Relaxed structures from a DFT study of the MnP-type NiSi(010) / 7 B atoms per nm² / MnP-type NiSi(010) junction

They can include metastable forms and reference structures, such as a clean host or a free molecule. Learned potentials proposed many of the starting structures, and made any amorphous part.

One of the parted halves (B4Ni31Si31), relaxed in r2SCAN with the first 24 atoms held:
66
Lattice="7.5596 0 0 0.6488 7.5317 0 0 0 37" pbc="T T F"
Si 1.578 0.154 26.631
Si 6.041 0.781 26.631
Ni 2.605 2.283 26.631
Ni 0.376 3.706 26.631
Si 5.682 3.92 26.631
Si 2.586 4.547 26.631
Ni 6.709 6.049 26.631
Ni 4.48 7.472 26.631
Si 4.122 1.5 28.303
Si 1.026 2.128 28.303
Ni 6.332 2.341 28.303
Ni 4.103 3.764 28.303
Si 0.667 5.266 28.303
Si 5.13 5.894 28.303
Ni 2.876 6.107 28.303
Ni 8.207 7.53 28.303
Si 1.578 0.154 29.975
Si 6.041 0.781 29.975
Ni 2.605 2.283 29.975
Ni 0.376 3.706 29.975
Si 5.682 3.92 29.975
Si 2.586 4.547 29.975
Ni 6.709 6.049 29.975
Ni 4.48 7.472 29.975
Si 5.808 6.057 17.837
B 5.16 0.474 18.118
B 4.129 4.883 18.133
Si 0.534 5.266 18.146
Si 0.861 2.024 18.321
Ni 2.625 6.154 18.329
Ni 7.327 0.041 18.432
B 4.172 1.677 18.588
Ni 6.174 2.269 18.592
B 4.232 3.335 18.682
Ni 2.612 2.287 19.837
Si 2.643 4.553 19.819
Si 1.534 0.161 19.931
Ni 0.409 3.713 19.869
Ni 4.482 7.493 19.878
Si 5.702 3.992 20.016
Ni 6.731 6.007 20.062
Si 6.028 0.717 20.18
Si 4.06 1.497 21.601
Si 1.041 2.132 21.578
Si 0.703 5.232 21.607
Si 5.101 5.916 21.617
Ni 2.874 6.095 21.575
Ni 6.329 2.364 21.686
Ni 4.077 3.772 21.66
Ni 0.676 7.503 21.697
Si 1.607 0.159 23.303
Si 6.023 0.77 23.307
Ni 2.601 2.282 23.293
Ni 0.387 3.703 23.284
Si 5.68 3.938 23.301
Si 2.582 4.556 23.289
Ni 6.707 6.035 23.299
Ni 4.487 7.468 23.308
Ni 0.648 7.527 24.948
Si 4.122 1.506 24.968
Si 1.026 2.127 24.964
Ni 6.332 2.343 24.951
Ni 4.098 3.768 24.957
Si 0.671 5.26 24.96
Si 5.131 5.89 24.973
Ni 2.877 6.111 24.966

One of the parted halves (B4Ni32Si31), relaxed in r2SCAN with the first 24 atoms held:
67
Lattice="7.5596 0 0 0.6488 7.5317 0 0 0 37" pbc="T T F"
Si 1.579 0.156 6.5
Si 6.043 0.783 6.5
Ni 2.607 2.285 6.5
Ni 0.378 3.708 6.5
Si 5.683 3.921 6.5
Si 2.587 4.549 6.5
Ni 6.711 6.051 6.5
Ni 4.482 7.474 6.5
Ni 0 0 8.172
Si 4.123 1.502 8.172
Si 1.027 2.13 8.172
Ni 6.333 2.343 8.172
Ni 4.104 3.766 8.172
Si 0.668 5.268 8.172
Si 5.132 5.895 8.172
Ni 2.878 6.109 8.172
Si 1.579 0.156 9.844
Si 6.043 0.783 9.844
Ni 2.607 2.285 9.844
Ni 0.378 3.708 9.844
Si 5.683 3.921 9.844
Si 2.587 4.549 9.844
Ni 6.711 6.051 9.844
Ni 4.482 7.474 9.844
Ni 7.557 0.004 11.522
Si 4.125 1.505 11.509
Si 1.027 2.128 11.505
Ni 6.335 2.345 11.508
Ni 4.101 3.766 11.513
Si 0.671 5.263 11.512
Si 5.127 5.894 11.512
Ni 2.872 6.111 11.522
Si 1.599 0.175 13.167
Si 6.051 0.799 13.194
Ni 2.598 2.281 13.171
Ni 0.375 3.698 13.188
Si 5.676 3.917 13.176
Si 2.566 4.535 13.175
Ni 6.712 6.047 13.174
Ni 4.494 7.477 13.177
Si 4.112 1.545 14.829
Ni 4.083 3.783 14.842
Si 5.139 5.839 14.836
Ni 2.854 6.075 14.826
Ni 0.684 7.511 14.807
Si 1.036 2.165 14.917
Ni 6.333 2.409 14.857
Si 0.63 5.241 14.875
Si 6.034 0.726 16.306
Ni 4.552 7.406 16.314
Si 1.653 0.144 16.458
Ni 2.645 2.351 16.542
Ni 7.878 3.74 16.636
Si 2.624 4.628 16.641
Ni 6.685 5.974 16.61
Si 5.594 3.956 16.653
B 0.793 5.415 17.621
Ni 6.134 2.179 18.009
Ni 4.325 5.456 17.991
Ni 8.158 7.472 18.01
B 4.098 3.389 18.095
Si 0.927 2.108 18.25
B 4.245 1.715 18.447
Si 5.775 7.352 18.432
Ni 2.743 0.378 18.482
B 2.805 2.428 18.722
Si 2.277 5.957 18.813

One of the parted halves (Ni27Si28), relaxed in r2SCAN with the first 24 atoms held:
55
Lattice="7.5596 0 0 0.6488 7.5317 0 0 0 37" pbc="T T F"
Si 1.578 0.154 26.631
Si 6.041 0.781 26.631
Ni 2.605 2.283 26.631
Ni 0.376 3.706 26.631
Si 5.682 3.92 26.631
Si 2.586 4.547 26.631
Ni 6.709 6.049 26.631
Ni 4.48 7.472 26.631
Si 4.122 1.5 28.303
Si 1.026 2.128 28.303
Ni 6.332 2.341 28.303
Ni 4.103 3.764 28.303
Si 0.667 5.266 28.303
Si 5.13 5.894 28.303
Ni 2.876 6.107 28.303
Ni 8.207 7.53 28.303
Si 1.578 0.154 29.975
Si 6.041 0.781 29.975
Ni 2.605 2.283 29.975
Ni 0.376 3.706 29.975
Si 5.682 3.92 29.975
Si 2.586 4.547 29.975
Ni 6.709 6.049 29.975
Ni 4.48 7.472 29.975
Si 5.747 4.031 20.035
Si 2.476 4.557 20.005
Ni 0.399 3.703 20.102
Ni 6.803 6.011 20.15
Si 1.869 0.22 20.221
Si 5.977 0.647 20.152
Ni 2.589 2.309 20.153
Si 4.109 1.488 21.528
Si 0.977 2.154 21.648
Ni 6.313 2.359 21.644
Ni 4.103 3.797 21.599
Si 5.108 5.996 21.555
Si 0.679 5.244 21.688
Ni 2.871 6.071 21.684
Ni 0.708 7.515 21.7
Si 1.613 0.167 23.315
Si 6.034 0.786 23.277
Ni 2.616 2.276 23.321
Si 5.658 3.944 23.272
Si 2.582 4.519 23.325
Ni 6.703 6.051 23.322
Ni 4.499 7.477 23.269
Ni 0.358 3.701 23.37
Ni 7.554 0.011 24.952
Si 4.13 1.495 24.961
Si 1.023 2.119 24.977
Ni 6.318 2.346 24.957
Ni 4.103 3.764 24.972
Si 0.674 5.283 24.985
Si 5.124 5.892 24.966
Ni 2.877 6.117 24.967

One of the parted halves (B3Ni32Si31), relaxed in r2SCAN with the first 24 atoms held:
66
Lattice="7.5596 0 0 0.6488 7.5317 0 0 0 37" pbc="T T F"
Si 1.579 0.156 6.5
Si 6.043 0.783 6.5
Ni 2.607 2.285 6.5
Ni 0.378 3.708 6.5
Si 5.683 3.921 6.5
Si 2.587 4.549 6.5
Ni 6.711 6.051 6.5
Ni 4.482 7.474 6.5
Ni 0 0 8.172
Si 4.123 1.502 8.172
Si 1.027 2.13 8.172
Ni 6.333 2.343 8.172
Ni 4.104 3.766 8.172
Si 0.668 5.268 8.172
Si 5.132 5.895 8.172
Ni 2.878 6.109 8.172
Si 1.579 0.156 9.844
Si 6.043 0.783 9.844
Ni 2.607 2.285 9.844
Ni 0.378 3.708 9.844
Si 5.683 3.921 9.844
Si 2.587 4.549 9.844
Ni 6.711 6.051 9.844
Ni 4.482 7.474 9.844
Si 4.12 1.513 11.505
Si 1.028 2.126 11.511
Ni 6.334 2.35 11.513
Ni 4.097 3.77 11.515
Si 0.676 5.263 11.513
Si 5.13 5.883 11.503
Ni 2.875 6.106 11.519
Ni 0.649 7.53 11.518
Si 1.601 0.162 13.169
Si 6.037 0.779 13.16
Ni 2.598 2.281 13.191
Ni 0.377 3.705 13.182
Si 5.668 3.933 13.188
Si 2.585 4.537 13.197
Ni 6.706 6.038 13.174
Ni 4.491 7.467 13.15
Si 4.118 1.532 14.81
Ni 6.348 2.38 14.798
Ni 0.663 7.503 14.781
Si 1.036 2.156 14.907
Ni 4.098 3.78 14.881
Si 0.645 5.239 14.879
Si 5.14 5.906 14.874
Ni 2.865 6.069 14.869
Si 6.057 0.743 16.337
Ni 4.515 7.5 16.396
Si 1.572 0.108 16.453
Si 5.745 3.994 16.522
Ni 2.6 2.333 16.591
Ni 6.717 6.009 16.615
Ni 0.393 3.732 16.661
Si 2.605 4.627 16.726
B 4.172 3.381 17.629
B 0.798 5.431 17.673
B 4.085 1.716 17.943
Ni 6.09 2.221 17.974
Ni 4.347 5.464 17.955
Ni 8.1 7.457 18.082
Si 0.847 2.019 18.203
Ni 2.532 0.501 18.451
Si 5.676 7.476 18.502
Si 2.306 5.972 18.839

One of the parted halves (BNi27Si28), relaxed in r2SCAN with the first 24 atoms held:
56
Lattice="7.5596 0 0 0.6488 7.5317 0 0 0 37" pbc="T T F"
Si 1.578 0.154 26.631
Si 6.041 0.781 26.631
Ni 2.605 2.283 26.631
Ni 0.376 3.706 26.631
Si 5.682 3.92 26.631
Si 2.586 4.547 26.631
Ni 6.709 6.049 26.631
Ni 4.48 7.472 26.631
Si 4.122 1.5 28.303
Si 1.026 2.128 28.303
Ni 6.332 2.341 28.303
Ni 4.103 3.764 28.303
Si 0.667 5.266 28.303
Si 5.13 5.894 28.303
Ni 2.876 6.107 28.303
Ni 8.207 7.53 28.303
Si 1.578 0.154 29.975
Si 6.041 0.781 29.975
Ni 2.605 2.283 29.975
Ni 0.376 3.706 29.975
Si 5.682 3.92 29.975
Si 2.586 4.547 29.975
Ni 6.709 6.049 29.975
Ni 4.48 7.472 29.975
B 4.818 2.352 19.929
Si 5.856 4.046 19.913
Si 5.868 0.641 19.988
Si 2.495 4.653 19.958
Si 1.881 0.249 20.113
Ni 2.724 2.366 20.068
Ni 6.817 6.023 20.134
Ni 0.495 3.722 20.154
Si 5.113 6.034 21.503
Ni 0.051 0.036 21.582
Si 1.039 2.134 21.626
Ni 6.331 2.357 21.632
Ni 4.148 3.805 21.578
Si 4.037 1.476 21.663
Si 0.72 5.287 21.701
Ni 2.886 6.117 21.67
Si 1.569 0.165 23.296
Si 6.053 0.795 23.272
Ni 0.373 3.697 23.333
Si 5.678 3.948 23.262
Si 2.606 4.524 23.299
Ni 6.706 6.065 23.267
Ni 4.489 7.469 23.305
Ni 2.613 2.28 23.356
Ni 7.549 0.004 24.964
Si 4.143 1.5 24.979
Si 1.011 2.116 24.982
Ni 6.32 2.354 24.962
Ni 4.11 3.775 24.971
Si 0.663 5.276 24.964
Si 5.139 5.896 24.954
Ni 2.875 6.11 24.955
